Relaxed point defects in Cs2Zn5CdO7 (Pmn21)

Each is one defect in a periodic cell, named by the atoms that it adds and removes. Nearby atoms may have rearranged, and its site needn't be the most stable one. Unless it was free, the lattice is the bulk crystal's, which may come from another functional.

Li in place of one Zn atom (Cd6Cs12LiO42Zn29, charge -1), loosely relaxed in r2SCAN+rVV10:
90
Lattice="-10.4333 0 0 0 0 -11.184 0 -11.1983 0" pbc="T T T"
Zn -8.721 -10.265 -10.324
Zn -1.713 -10.265 -10.325
Zn -5.217 -10.23 -10.346
Cs -8.702 -4.62 -10.194
Cs -5.217 -4.619 -10.193
Cs -1.732 -4.62 -10.193
Cd 0.001 -7.814 -10.14
Cd -6.972 -7.738 -10.026
Cd -3.462 -7.737 -10.024
Zn -6.926 -1.706 -9.953
Zn -3.505 -1.707 -9.953
Zn 0.001 -1.692 -9.974
O -5.215 -0.802 -9.514
O -8.686 -0.851 -9.417
O -1.746 -0.851 -9.417
O -8.7 -8.684 -9.087
O -5.218 -8.674 -9.099
O -1.734 -8.684 -9.088
O -10.432 -2.886 -8.189
O -6.96 -2.885 -8.196
O -3.473 -2.885 -8.196
O 0 -6.446 -8.081
O -6.944 -6.46 -8.04
O -3.488 -6.46 -8.04
Zn -8.695 -2.118 -7.595
Zn -1.737 -2.119 -7.596
Zn -8.723 -7.351 -7.492
Zn -5.217 -7.381 -7.484
Zn -1.711 -7.351 -7.492
Zn -5.216 -2.351 -7.397
Cs -6.96 -10.295 -7.312
Cs -3.474 -10.294 -7.312
Cs -0.001 -10.251 -7.292
Zn -6.993 -4.674 -7.248
Zn -3.438 -4.674 -7.248
Zn 0.001 -4.667 -7.236
O -5.216 -4.437 -6.394
O -8.701 -4.684 -6.3
O -1.73 -4.684 -6.3
O -8.686 -8.374 -5.892
O -5.217 -8.382 -5.878
O -1.749 -8.375 -5.892
O -8.694 -1.341 -5.82
O -5.217 -1.307 -5.771
O -1.74 -1.341 -5.821
Zn -6.965 -0.984 -4.812
Zn -3.468 -0.984 -4.812
Zn 0 -0.984 -4.829
Cs -6.951 -6.59 -4.555
Cs -3.475 -6.591 -4.554
Cs -0.004 -6.606 -4.535
Cd -8.703 -3.468 -4.533
Cd -5.217 -3.473 -4.465
Cd -1.731 -3.469 -4.534
Zn -8.701 -9.457 -4.295
Zn -5.217 -9.496 -4.307
Zn -1.735 -9.457 -4.294
O -6.958 -10.424 -4.007
O -3.476 -10.425 -4.006
O -0.001 -10.428 -4.019
O -6.973 -2.534 -3.551
O 0 -2.528 -3.559
O -3.461 -2.533 -3.55
O -8.675 -8.344 -2.568
O -1.757 -8.345 -2.567
O -5.218 -8.368 -2.533
O -8.694 -4.745 -2.44
O -5.217 -4.721 -2.425
O -1.74 -4.744 -2.439
Zn -6.986 -3.792 -1.93
Zn -3.449 -3.793 -1.93
Zn -0.001 -3.806 -1.932
Li -0.003 -8.99 -1.842
Cs -8.685 -0.79 -1.796
Cs -5.225 -0.813 -1.789
Cs -1.737 -0.789 -1.795
Zn -6.986 -8.827 -1.721
Zn -3.449 -8.82 -1.718
Zn -8.751 -6.565 -1.677
Zn -1.683 -6.565 -1.677
Zn -5.218 -6.516 -1.665
O -6.963 -6.75 -0.764
O -3.472 -6.753 -0.765
O 0 -6.518 -0.67
O -10.432 -2.75 -0.349
O -6.954 -2.772 -0.333
O -3.477 -2.772 -0.335
O 0 -9.974 -0.093
O -6.967 -9.947 -0.116
O -3.466 -9.947 -0.116

Li in place of one Zn atom (Cd6Cs12LiO42Zn29, charge +1), loosely relaxed in r2SCAN+rVV10:
90
Lattice="-10.4333 0 0 0 0 -11.184 0 -11.1983 0" pbc="T T T"
Zn -8.69 -10.176 -10.453
Zn -1.756 -10.156 -10.456
Zn -5.228 -10.197 -10.417
Cs -8.888 -4.549 -10.368
Cd -6.972 -7.724 -10.131
Cd -3.501 -7.729 -10.143
Cs -5.326 -4.653 -10.121
Cd -10.431 -7.709 -10.044
Cs -1.862 -4.63 -9.945
Zn -6.928 -1.738 -9.94
Zn -3.551 -1.712 -9.863
O -8.694 -0.79 -9.681
O -5.255 -0.752 -9.574
O -1.792 -0.753 -9.644
Zn -0.031 -1.349 -9.46
O -8.686 -8.668 -9.152
O -5.221 -8.643 -9.174
O -1.763 -8.633 -9.159
O -6.962 -2.831 -8.176
O -3.5 -2.812 -8.101
O -0.024 -2.798 -8.106
O -6.952 -6.474 -8.032
O -0.007 -6.468 -8.012
O -3.491 -6.445 -7.991
Zn -8.671 -7.405 -7.536
Zn -5.209 -7.438 -7.544
Zn -1.783 -7.415 -7.514
Cs -6.953 -10.38 -7.419
Cs -3.469 -10.394 -7.409
Cs -10.421 -10.244 -7.279
Zn -6.969 -4.69 -7.314
Zn -8.665 -2.382 -7.269
Zn -5.25 -2.342 -7.274
Zn -3.527 -4.679 -7.202
Zn -0.02 -4.7 -7.225
Zn -1.793 -2.385 -7.209
O -8.701 -4.384 -6.418
O -5.265 -4.361 -6.357
O -1.756 -4.38 -6.329
O -8.668 -8.391 -5.919
O -5.148 -8.437 -5.936
O -1.725 -8.397 -5.895
O -8.616 -1.194 -5.746
O -5.171 -1.205 -5.692
O -1.724 -1.209 -5.683
Zn -10.363 -0.946 -4.754
Zn -6.902 -0.901 -4.724
Zn -3.448 -0.927 -4.691
Cs -10.391 -6.57 -4.566
Cs -6.885 -6.562 -4.626
Cs -3.443 -6.567 -4.543
Cd -8.534 -3.459 -4.483
Zn -8.683 -9.46 -4.35
Zn -5.182 -9.477 -4.371
Cd -5.166 -3.453 -4.41
Cd -1.674 -3.395 -4.392
Zn -1.674 -9.481 -4.331
O -10.396 -10.38 -3.921
O -3.443 -10.353 -3.797
O -6.919 -10.334 -3.825
O -10.306 -2.534 -3.609
O -6.882 -2.463 -3.496
O -3.43 -2.527 -3.468
O -8.638 -8.338 -2.611
O -5.176 -8.299 -2.585
O -1.733 -8.297 -2.588
O -8.471 -4.841 -2.617
O -5.166 -4.761 -2.475
Li -10.085 -3.963 -2.406
O -1.725 -4.716 -2.341
Zn -6.905 -9.085 -2.004
Zn -3.448 -9.131 -2.023
Zn -6.891 -3.865 -1.917
Zn -10.398 -8.844 -1.81
Zn -3.555 -3.819 -1.809
Cs -8.689 -0.858 -1.794
Zn -8.577 -6.546 -1.709
Cs -1.652 -1.034 -1.668
Cs -5.192 -0.896 -1.684
Zn -5.181 -6.548 -1.616
Zn -1.724 -6.577 -1.518
O -0.974 -4.002 -1.23
O -10.35 -6.86 -0.829
O -6.911 -6.497 -0.677
O -3.452 -6.429 -0.653
O -7.076 -2.821 -0.331
O -6.954 -9.877 -0.23
O -3.488 -9.858 -0.224
O -0.006 -9.935 -0.204
O -3.558 -2.819 -0.223

Li in place of one Zn atom (Cd6Cs12LiO42Zn29, atomic moments summing to 0.9 μB), loosely relaxed in r2SCAN+rVV10:
90
Lattice="-10.4333 0 0 0 0 -11.184 0 -11.1983 0" pbc="T T T"
Zn -8.7 -10.228 -10.406
Zn -5.217 -10.247 -10.364
Zn -1.735 -10.228 -10.406
Cs -8.704 -4.675 -10.165
Cs -1.726 -4.673 -10.166
Cs -5.216 -4.644 -10.16
Cd 0 -7.768 -10.147
Cd -6.951 -7.748 -10.048
Cd -3.482 -7.748 -10.049
Zn -6.971 -1.707 -9.907
Zn -3.461 -1.707 -9.907
Zn 0 -1.685 -9.869
O -8.702 -0.789 -9.578
O -1.732 -0.788 -9.576
O -5.217 -0.827 -9.547
O -8.715 -8.675 -9.15
O -5.217 -8.683 -9.118
O -1.719 -8.675 -9.149
O -6.963 -2.872 -8.168
O -3.47 -2.872 -8.168
O 0 -2.864 -8.158
O -6.965 -6.478 -8.025
O -3.467 -6.477 -8.026
O 0.001 -6.466 -8.023
Zn -8.716 -7.437 -7.53
Zn -5.215 -7.418 -7.502
Zn -1.717 -7.436 -7.53
Cs -10.43 -10.404 -7.376
Cs -6.962 -10.385 -7.363
Cs -3.475 -10.387 -7.362
Zn -5.217 -2.343 -7.383
Zn -8.696 -2.395 -7.283
Zn -1.737 -2.394 -7.283
Zn -6.96 -4.697 -7.246
Zn -3.473 -4.696 -7.246
Zn 0 -4.695 -7.242
O -5.217 -4.482 -6.357
O -8.694 -4.396 -6.341
O -1.739 -4.396 -6.341
O -8.703 -8.416 -5.915
O -5.218 -8.419 -5.904
O -1.732 -8.415 -5.915
O -5.216 -1.302 -5.753
O -8.702 -1.245 -5.728
O -1.731 -1.245 -5.728
Zn -6.956 -0.979 -4.763
Zn -3.477 -0.979 -4.763
Zn 0 -0.948 -4.726
Cs -10.431 -6.583 -4.577
Cs -6.953 -6.57 -4.576
Cs -3.483 -6.571 -4.576
Cd -5.217 -3.474 -4.457
Zn -8.656 -9.498 -4.356
Zn -1.777 -9.498 -4.356
Cd -8.738 -3.496 -4.359
Cd -1.695 -3.495 -4.359
Zn -5.217 -9.501 -4.33
O -6.949 -10.409 -3.933
O -3.484 -10.408 -3.932
O 0 -10.345 -3.856
O -6.943 -2.532 -3.529
O -3.491 -2.532 -3.529
O 0.001 -2.471 -3.49
O -8.7 -8.325 -2.593
O -5.217 -8.327 -2.593
O -1.733 -8.325 -2.593
O -8.614 -4.759 -2.46
O -1.817 -4.758 -2.458
O -5.216 -4.723 -2.401
Zn 0 -9.09 -2
Li -10.431 -3.818 -1.957
Zn -6.963 -3.82 -1.915
Zn -3.47 -3.82 -1.914
Zn -6.96 -8.838 -1.782
Zn -3.474 -8.838 -1.783
Cs -8.687 -0.87 -1.765
Cs -1.745 -0.871 -1.765
Cs -5.22 -0.827 -1.772
Zn -8.731 -6.511 -1.675
Zn -5.216 -6.517 -1.663
Zn -1.701 -6.511 -1.675
O -6.961 -6.778 -0.772
O -3.471 -6.776 -0.772
O 0.001 -6.555 -0.702
O -10.431 -2.774 -0.273
O -6.997 -2.816 -0.29
O -3.438 -2.815 -0.291
O -6.947 -9.913 -0.162
O -3.486 -9.913 -0.163
O 0 -9.901 -0.223
